V2SiN2S2 (P-6m2)

The formula and the starting structure were drawn at random, so another structure may well be more stable.

VASP relaxed the cell in PBE, with PBE PAW potentials (N, Si, S, V_sv), a 520 eV cutoff, Gaussian smearing of 0.02 eV. A copy was also relaxed with the machine-learned potential MACE-MPA-0, r2SCAN+rVV10 (VASP) and PBEsol (Quantum ESPRESSO).

Computing times, on virtual CPUs of a shared server
Method | k-points | One run
PBE (VASP) | 9×9×2 | not given
PBEsol (Quantum ESPRESSO) | 9×9×2 | 2.4 min on 1 CPU
r2SCAN+rVV10 (VASP) | 9×9×2 | not given
MACE-MPA-0 | n/a | under 1 s on 1 CPU
One run is the wall time to compute the 7-atom cell from scratch, at fixed geometry with those k-points, plus any analysis of its bands, orbitals and charges, which differs between methods.

The formation energy's elemental references include the S8 molecule.

The crystal is hexagonal (P-6m2). Its primitive cell in POSCAR format:
V2SiN2S2
1.0
1.51 -2.6155 0
1.51 2.6155 0
0 0 10.3637
N Si S V
2 1 2 2
Direct
0 0 0
0.6667 0.3333 0.5
0 0 0.5
0 0 0.7323
0 0 0.2677
0.3333 0.6667 0.8756
0.3333 0.6667 0.1244

Si has 3 N at 1.74 Å.

Formation energy (eV/atom): PBE gives −0.822, MACE-MPA-0 gives −0.775, r2SCAN+rVV10 gives −1.060, PBEsol gives −1.004
Volume per atom (Å³): PBE gives 11.69, MACE-MPA-0 gives 11.70, r2SCAN+rVV10 gives 11.49, PBEsol gives 11.34
Bulk modulus (GPa): PBE gives 184, MACE-MPA-0 gives 156, PBEsol gives 203
Highest TO phonon at Γ (cm⁻¹): PBE gives 886, MACE-MPA-0 gives 639, PBEsol gives 932

It has no band gap in PBE.

At 0 K, PBE finds no imaginary vibration at the zone centre, though MACE-MPA-0 finds it unstable, with imaginary vibration in a supercell of 28 atoms (down to 99i cm⁻¹).